Relaxed structures: amorphous Al51Ge28Si21 oxide

A learned potential made each cell by melting and quenching, and DFT then relaxed it at 0 K.

A cell of the glass, with its volume free (Al18Ge10O63Si8), relaxed in r2SCAN+rVV10:
99
Lattice="10.8332 0 0 0 10.8332 0 0 0 10.8332" pbc="T T T"
Al 3.252 1.858 0.058
Si 0.249 2.141 0.098
O 7.792 4.921 0.358
O 3.701 8.365 0.402
Al 6.419 4.007 0.555
O 6.933 0.653 0.75
Al 9.19 5.738 0.849
O 2.185 5.524 0.897
O 6.259 7.715 0.89
Al 7.777 8.46 1.315
O 4.011 1.541 1.608
O 10.6 2.042 1.633
O 2.002 9.979 1.606
O 5.132 4.792 1.722
Ge 0.54 9.011 1.84
O 6.582 2.854 1.992
O 10.175 4.886 2.012
Ge 3.373 5.002 2.018
O 8.529 7.024 2.086
Si 6.927 1.27 2.212
O 0.741 7.403 2.374
O 9.951 9.744 2.373
O 2.773 3.571 2.841
O 7.521 9.437 2.892
O 5.8 0.448 3.126
O 8.319 1.165 3.087
O 3.361 6.481 3.091
O 5.04 8.535 3.072
Al 9.969 1.977 3.212
Ge 3.807 2.137 3.202
Al 6.007 4.128 3.259
O 7.592 4.726 3.476
Si 10.515 4.976 3.536
Si 6.025 9.725 3.528
Ge 8.126 6.341 3.679
Al 1.725 6.987 3.71
Al 9.055 10.24 3.768
O 1.204 5.313 4.093
Ge 4.817 7.072 4.094
O 5.093 2.922 4.167
O 10.515 3.438 4.201
O 10.259 0.665 4.396
O 3.098 1.057 4.425
O 9.675 6.067 4.431
O 5.184 5.34 4.473
O 6.997 7.265 4.664
O 1.465 8.253 4.813
O 6.058 9.664 5.173
O 8.894 9.289 5.307
Al 1.172 3.906 5.39
O 3.996 7.762 5.409
O 2.965 3.552 5.59
Al 4.628 4.18 5.799
Al 7.317 8.548 5.907
Al 10.811 0.715 6.032
Ge 2.812 1.798 6.004
O 1.022 2.109 6.033
Si 1.761 8.857 6.26
Al 4.649 9.168 6.301
O 3.017 9.879 6.438
O 0.475 9.893 6.504
O 1.015 4.985 6.732
O 5.584 3.312 6.905
O 3.973 5.591 7.112
O 5.834 7.914 7.083
Al 9.6 9.485 7.152
O 9.565 0.548 7.302
O 1.912 7.665 7.368
Ge 2.179 5.95 7.538
O 7.873 9.181 7.482
O 5.18 10.371 7.54
O 3.172 1.551 7.622
O 8.311 3.036 7.972
Ge 5.393 6.438 7.961
O 6.755 5.43 8.111
Al 6.69 3.681 8.177
Al 3.757 0.121 8.413
Al 6.614 9.866 8.436
O 10.172 8.543 8.495
Ge 8.827 1.542 8.594
O 7.303 0.628 8.948
O 2.038 5.612 9.214
O 2.587 9.91 9.176
O 4.835 6.851 9.55
O 5.801 9.339 9.834
O 4.426 0.96 9.88
O 6.228 3.037 9.908
O 9.886 1.554 9.962
Si 10 8.146 10.025
Al 6.136 1.255 10.171
Si 1.972 4.551 10.415
O 10.007 6.601 10.432
O 3.252 3.559 10.513
O 0.585 3.698 10.483
Si 5.177 8.073 10.603
O 1.616 1.306 10.699
O 0.577 8.775 10.818
O 8.76 8.88 10.779
Ge 2.367 9.393 10.78

A cell of the glass, with its volume free (Al18Ge10O61Si7), relaxed in r2SCAN+rVV10:
96
Lattice="10.7315 0 0 0 10.7315 0 0 0 10.7315" pbc="T T T"
Al 10.133 3.986 0.006
Si 1.62 6.196 0.053
Al 9.55 6.92 0.24
Ge 0.367 1.549 0.379
Al 7.889 1.536 0.634
O 8.875 5.198 0.583
Ge 5.543 10.37 0.599
O 0.479 7.111 0.718
O 3.009 6.038 0.851
O 8.712 8.275 0.962
O 5.791 5.494 1.147
Al 7.213 4.547 1.165
O 8.469 10.697 1.159
Ge 2.32 10.058 1.34
O 0.303 3.11 1.468
O 4.003 10.645 1.49
O 1.194 0.63 1.641
O 7.584 2.867 1.753
Si 4.309 5.694 1.763
O 6.211 9.778 2.144
O 3.958 4.2 2.365
Al 7.91 9.103 2.391
O 2.013 8.782 2.491
O 4.385 6.875 2.833
O 6.974 7.544 3.049
Ge 0.467 3.222 3.241
O 7.667 4.758 3.217
O 5.528 1.394 3.272
Al 4.938 10.504 3.27
Al 8.153 3.049 3.429
O 0.181 4.931 3.618
O 9.731 2.458 3.787
O 2.026 2.651 3.795
Ge 3.372 3.813 3.941
O 8.686 9.324 3.919
Ge 7.629 6.291 4.046
O 3.345 10.628 3.996
Al 5.259 7.675 4.057
Ge 2.445 9.19 4.168
O 5.553 9.362 4.618
Si 5.694 2.059 4.695
O 9.179 6.687 4.747
O 7.356 2.244 4.821
O 2.704 5.109 4.784
O 4.825 3.398 4.872
O 3.428 7.914 4.927
Ge 10.58 5.639 5.2
O 6.166 6.476 5.172
O 1.074 9.424 5.157
Al 8.543 8.91 5.575
Al 2.722 6.508 5.729
O 10.151 0.596 5.89
O 5.211 1.07 5.892
Al 8.505 1.176 5.96
O 0.986 6.64 6.021
O 7.588 10.382 6.151
O 9.856 4.437 6.257
Al 5.82 10.069 6.279
Si 0.281 10.085 6.376
O 7.942 7.624 6.81
O 9.891 8.954 6.789
Al 6.31 6.886 6.912
O 3.865 6.311 7.072
O 8.568 2.363 7.217
O 5.672 8.482 7.326
Si 9.815 3.33 7.462
Al 4.718 1.554 7.591
O 0.453 2.503 7.62
O 1.255 10.191 7.704
O 3.035 1.675 7.845
O 5.509 0.068 8.005
O 5.522 3.012 8.005
O 6.684 5.455 7.979
O 2.275 4.165 8.108
Al 8.982 8.186 8.185
Si 1.872 2.617 8.401
Ge 3.153 5.603 8.498
Al 6.186 9.407 8.78
O 9.516 4.174 8.86
Si 5.779 4.296 8.861
Al 8.131 5.203 9.121
O 7.952 9.416 9.102
O 2.152 6.778 9.308
O 8.752 6.785 9.319
Ge 0.914 9.683 9.322
O 10.308 8.547 9.419
O 4.508 5.05 9.468
O 1.546 2.145 9.943
O 6.969 4.13 10.008
O 10.508 0.053 10.188
O 5.403 9.039 10.265
O 0.847 4.843 10.41
O 2.286 9.539 10.374
Al 9.049 9.659 10.552
O 6.316 1.064 10.7
O 9.42 2.271 10.655

A cell of the glass, with its volume free (Al18Ge10O63Si8), relaxed in r2SCAN+rVV10:
99
Lattice="10.7717 0 0 0 10.7717 0 0 0 10.7717" pbc="T T T"
O 10.619 2.516 0.043
O 6.065 8.797 0.007
O 10.534 5.175 0.148
O 8.24 10.558 0.277
O 0.373 0.086 0.491
O 2.761 9.225 0.509
O 4.868 3.336 0.609
O 8.301 3.708 0.601
O 2.232 6.162 0.717
Al 1.292 1.723 0.948
O 2.139 3.327 0.967
Al 10.672 9.251 1.101
O 9.249 1.424 1.805
Ge 2.13 4.83 1.892
O 4.303 7.983 1.952
Al 8.03 0.069 2.08
Al 7.885 3.002 2.104
O 6.843 1.566 2.185
Si 4.84 3.679 2.168
Ge 2.823 8.973 2.312
O 9.366 9.552 2.257
O 1.015 8.985 2.428
O 3.763 4.856 2.523
O 6.397 4.269 2.608
O 1.108 1.397 2.726
Al 5.36 0.88 2.903
O 3.481 10.588 2.913
O 4.434 2.363 3.023
O 0.861 5.062 2.974
O 6.653 10.114 3.002
O 9.184 3.391 3.268
Al 10.218 1.878 3.441
Al 4.635 7.505 3.687
Ge 10.362 9.652 3.798
Al 2.206 0.617 3.897
O 7.711 6.39 3.916
Al 10.43 4.412 4.048
Si 6.565 5.233 4.022
O 2.895 7.96 3.957
O 9.655 0.423 4.222
O 5.193 5.996 4.274
O 9.839 8.146 4.408
Si 6.333 9.93 4.614
O 5.445 0.601 4.687
O 0.331 2.915 4.734
O 5.41 8.661 4.711
O 1.22 9.982 4.683
Si 8.919 6.921 4.934
O 9.855 5.655 5.013
O 6.811 4.022 5.055
O 2.735 1.556 5.288
Ge 2.068 8.524 5.467
O 7.531 10.058 5.647
Al 4.436 1.548 5.797
Al 1.35 2.524 6.112
O 1.264 7.19 6.143
O 8.312 7.519 6.327
O 4.789 3.176 6.382
O 3.134 9.463 6.4
O 2.169 3.889 6.846
Ge 6.557 3.928 6.804
Ge 8.383 9.17 6.932
O 10.015 9.813 7.008
O 0.551 1.4 7.101
O 7.977 4.942 7.055
Al 1.521 5.703 7.079
O 4.913 0.484 7.208
O 10.733 4.991 7.273
O 3.341 5.906 7.312
O 5.372 8.093 7.489
Al 4.374 9.561 7.571
O 6.946 2.461 7.717
Al 3.757 4.017 7.679
Si 9.296 5.036 7.93
Si 10.756 0.178 7.953
O 5.496 4.981 7.985
Ge 4.781 6.61 8.017
O 7.559 9.444 8.389
Ge 5.647 1.569 8.478
O 1.196 10.239 8.747
O 4.202 2.552 8.791
O 9.243 6.459 8.796
O 9.6 0.74 8.993
O 9.273 3.809 8.998
O 1.41 6.474 9.02
O 3.89 9.621 9.238
O 3.03 4.46 9.493
O 4.045 6.904 9.745
O 6.085 0.681 9.839
Ge 10.566 6.617 9.892
Al 6.992 9.942 9.923
Al 2.436 10.396 9.914
Si 2.675 5.962 9.958
Al 3.473 2.901 10.425
Si 9.642 3.857 10.546
O 2.643 1.26 10.616
Ge 9.617 0.918 10.728
O 10.494 8.108 10.662
Al 4.399 8.514 10.735

A cell of the glass, with its volume free (Al18Ge10O61Si7), relaxed in r2SCAN+rVV10:
96
Lattice="10.5745 0 0 0 10.5745 0 0 0 10.5745" pbc="T T T"
O 0.485 1.482 0.111
O 3.646 5.535 0.151
Ge 9.612 7.219 0.4
O 3.125 1.166 0.809
O 8.172 8.095 0.826
Al 3.017 9.796 0.791
O 7.26 3.873 1.041
O 3.008 8.01 1.084
O 9.136 10.56 1.123
O 0.39 6.715 1.297
Ge 0.223 0.389 1.462
O 5.23 6.756 1.538
Si 4.098 5.582 1.719
O 1.294 9.58 1.729
O 5.597 1.896 1.819
Al 1.558 7.756 2.005
Si 4.077 1.395 2.136
Si 6.227 3.384 2.161
O 4.847 4.271 2.21
Ge 8.343 9.372 2.165
O 3.981 10.304 2.424
O 2.828 5.961 2.695
O 6.627 9.137 2.677
O 0.622 1.24 2.919
Ge 5.934 7.54 2.922
O 9.484 8.265 2.939
O 3.568 2.132 3.457
O 8.322 0.079 3.62
O 6.822 3.465 3.685
O 6.956 6.453 3.736
O 1.265 7.596 3.79
O 4.554 8.011 3.931
O 9.35 3.017 4.023
Ge 4.146 9.717 4.103
Si 10.301 8.096 4.302
Ge 0.012 1.861 4.38
Ge 2.27 6.077 4.421
O 5.435 0.187 4.661
Ge 7.079 10.167 4.717
Si 8.017 3.548 4.775
O 0.824 5.29 4.828
Al 3.118 2.999 4.875
O 1.385 2.803 4.951
O 3.565 4.749 4.992
O 10.534 9.5 4.96
O 2.793 9.795 5.131
O 9.464 7.103 5.292
O 8.373 5.017 5.443
Al 7.56 6.728 5.351
O 7.132 8.557 5.569
O 2.968 6.989 5.884
Al 10.126 5.369 5.988
O 10.552 1.194 6.066
O 7.772 2.684 6.076
O 7.437 0.264 6.369
Al 4.192 5.74 6.361
O 5.938 6.134 6.451
Al 2.81 8.698 6.505
O 3.121 2.508 6.609
Al 10.532 10.05 6.564
Al 1.177 2.516 6.776
O 0.095 3.918 7.071
Si 7.405 1.677 7.277
O 1.289 9.129 7.345
Al 7.415 9.241 7.302
O 4.207 8.992 7.447
O 9.225 9.276 7.452
O 10.162 6.204 7.582
O 5.953 2.156 7.753
O 7.684 7.416 7.814
O 3.95 4.969 7.892
Al 4.259 2.293 7.976
Al 9.413 7.652 8.132
Ge 6.391 6.207 8.235
O 8.578 1.404 8.355
O 1.018 1.707 8.362
O 6.354 9.911 8.502
O 3.877 0.709 8.666
Al 10.369 4.791 8.681
Si 4.761 9.872 8.687
O 6.985 4.695 8.778
O 2.603 7.348 9.043
Al 1.453 8.618 9.068
Al 10.007 1.902 9.245
Ge 2.93 4.715 9.295
O 5.416 7.051 9.31
O 3.28 2.958 9.37
O 1.268 4.833 9.54
O 9.441 3.524 9.567
O 10.358 8.135 9.561
Al 2.272 1.295 9.693
O 1.939 10.066 9.894
O 9.05 5.883 9.983
Al 8.02 4.403 10.155
Al 3.96 7.479 10.172
O 4.41 9.3 10.195

A cell of the glass, with its volume free (Al18Ge10O61Si7), relaxed in r2SCAN+rVV10:
96
Lattice="10.5328 0 0 0 10.5328 0 0 0 10.5328" pbc="T T T"
O 4.925 8.83 0.417
O 0.103 2.998 0.487
O 8.979 0.985 0.649
O 1.814 5.285 0.654
O 4.364 0.932 0.777
Ge 7.776 5.208 0.759
Al 6.66 8.165 0.899
Al 1.705 3.414 1.053
O 6.034 5.361 1.086
O 8.116 6.947 1.116
Al 9.378 8.296 1.14
O 4.004 3.538 1.203
O 0.488 9.398 1.23
O 7.875 9.369 1.309
Al 4.137 7.449 1.407
Si 8.128 0.37 1.816
O 2.439 7.631 1.808
O 8.345 3.997 1.852
Si 4.967 4.578 2.028
O 6.807 1.181 2.081
O 2.019 1.894 2.194
Al 3.457 0.948 2.262
O 3.956 5.819 2.382
Al 2.143 5.868 2.436
O 5.658 7.843 2.458
Al 1.322 8.691 2.718
O 1.562 4.222 2.798
O 10.006 7.94 2.752
O 2.966 9.902 3.004
O 9.042 0.127 3.16
O 5.594 3.734 3.225
Al 6.193 2.125 3.392
Al 8.864 3.697 3.483
O 4.708 1.065 3.587
Al 1.431 2.707 3.687
O 1.405 6.715 3.837
O 10.215 2.523 3.965
Si 6.187 7.848 4.037
O 7.672 8.379 3.98
O 9.197 5.266 4.106
Ge 9.348 8.874 4.138
O 7.74 2.414 4.273
O 0.703 9.471 4.292
Ge 3.932 10.186 4.493
Al 9.092 1.273 4.608
Ge 0.03 6.035 4.755
O 5.994 6.465 4.77
O 2.513 2.086 4.892
O 5.272 9.002 4.913
O 10.041 7.646 5.437
O 8.931 10.138 5.418
O 2.917 9.025 5.627
O 3.603 5.433 5.814
O 0.813 4.932 5.894
Ge 1.136 8.638 5.894
O 4.194 0.438 6.126
Al 5.201 5.955 6.208
Si 3.206 1.811 6.329
O 9.384 1.519 6.596
O 4.286 2.978 6.696
Ge 2.174 5.681 6.721
Al 4.396 9.006 6.736
O 1.686 7.349 6.953
Si 9.432 10.391 6.964
O 8.788 4.115 7.058
O 0.382 9.736 7.101
O 6.203 4.916 7.282
O 4.953 7.346 7.27
O 2.013 1.568 7.353
O 6.97 2.188 7.383
Si 8.547 2.629 7.535
O 8.334 6.994 7.587
Ge 5.64 3.259 7.738
Al 7.947 5.379 7.921
O 8.357 9.892 7.999
O 2.342 5.158 8.402
O 4.62 9.343 8.444
Al 8.305 8.276 8.703
O 4.122 1.23 8.936
Al 2.135 1.206 9.026
O 9.021 2.349 9.021
Al 5.115 7.743 9.045
O 0.392 0.684 9.515
O 5.381 3.505 9.45
O 8.014 4.969 9.618
O 1.401 7.674 9.589
O 6.79 7.915 9.622
Ge 2.31 6.229 9.783
O 2.445 10.1 9.815
O 9.624 8.562 9.904
Al 4.236 10.225 9.936
Ge 0.831 9.316 10.028
O 2.422 2.646 10.074
O 4.018 6.725 10.119
Si 9.924 1.833 10.233
Ge 4.203 2.478 10.264

A cell of the glass, with its volume free (Al18Ge10O63Si8), relaxed in r2SCAN+rVV10:
99
Lattice="10.7405 0 0 0 10.7405 0 0 0 10.7405" pbc="T T T"
O 6.23 6.449 0.224
O 1.563 1.277 0.307
O 6.046 3.889 0.362
Al 4.582 10.174 0.501
Al 4.638 7.347 0.568
O 4.308 1.394 0.664
O 0.305 5.644 0.678
O 0.933 8.714 0.688
O 1.965 3.831 0.937
Ge 9.382 6.382 0.954
Al 7.581 10.505 0.963
Al 2.704 2.145 1.289
Al 6.152 5.273 1.575
O 4.191 8.757 1.737
O 8.219 5.262 1.817
O 4.418 5.959 1.775
O 5.977 10.356 1.793
O 8.814 2.768 2.109
O 8.817 10.632 2.133
Al 1.235 5.176 2.233
O 9.575 7.627 2.153
Ge 0.5 8.235 2.244
Si 9.032 4.186 2.857
O 1.414 6.871 2.909
Si 5.185 9.404 2.912
Ge 9.271 1.307 2.952
O 2.843 2.105 3.009
O 10.542 4.578 2.983
O 2.512 4.644 3.266
O 0.175 1.135 3.423
O 6.006 5.105 3.363
O 6.181 8.239 3.446
Al 4.133 5.427 3.467
O 0.923 9.092 3.778
O 4.439 10.258 4.018
Si 2.68 3.244 4.132
O 8.355 4.162 4.346
O 3.522 6.801 4.424
O 8.338 1.49 4.469
Al 0.668 10.654 4.546
O 4.147 3.822 4.653
Al 1.865 7.626 4.658
Ge 6.92 5.226 4.91
Ge 6.975 8.211 5.042
O 7.845 6.69 5.088
O 8.155 9.417 5.116
O 1.568 3.129 5.257
O 1.972 0.518 5.509
Al 3.557 10.426 5.545
Al 8.478 0.204 5.722
Al 8.124 2.777 5.782
O 2.986 8.734 5.755
O 10.276 0.341 5.937
O 5.398 5.799 5.87
O 0.781 7.098 5.9
O 6.646 3.756 5.973
Ge 4.244 7.35 5.995
Al 0.665 1.989 6.177
Al 4.888 4.116 6.232
O 5.63 8.432 6.158
O 9.742 2.932 6.592
O 7.53 1.271 6.726
O 4.434 0.524 6.782
O 3.989 3.131 7.247
O 3.321 6.458 7.167
Si 0.16 7.485 7.336
O 10.255 8.956 7.378
O 9.638 6.455 7.641
O 0.616 1.612 7.914
Si 4.249 1.685 7.86
Al 10.619 10.562 7.884
Ge 9.74 2.453 8.416
O 7.35 7.794 8.457
O 6.7 10.242 8.463
Ge 7.368 1.121 8.609
O 7.395 5.259 8.594
Si 8.36 6.529 8.625
O 1.283 7.448 8.596
O 9.235 0.641 8.679
O 8.016 2.787 8.754
Ge 3.037 6.089 8.838
O 3.029 1.388 8.866
O 5.564 1.89 8.873
O 1.806 4.824 8.926
O 4.506 5.185 9.143
O 1.12 10.127 9.09
Si 6.877 8.978 9.451
Al 6.099 5.136 9.716
Si 2.135 0.459 9.802
O 10.291 3.414 9.819
Al 1.823 8.564 9.923
O 9.036 6.715 10.098
O 3.152 7.261 10.225
O 5.407 8.84 10.245
Ge 0.937 4.286 10.297
O 3.083 9.95 10.333
O 7.931 9.209 10.639
O 7.094 1.103 10.665
Al 5.727 2.203 10.662
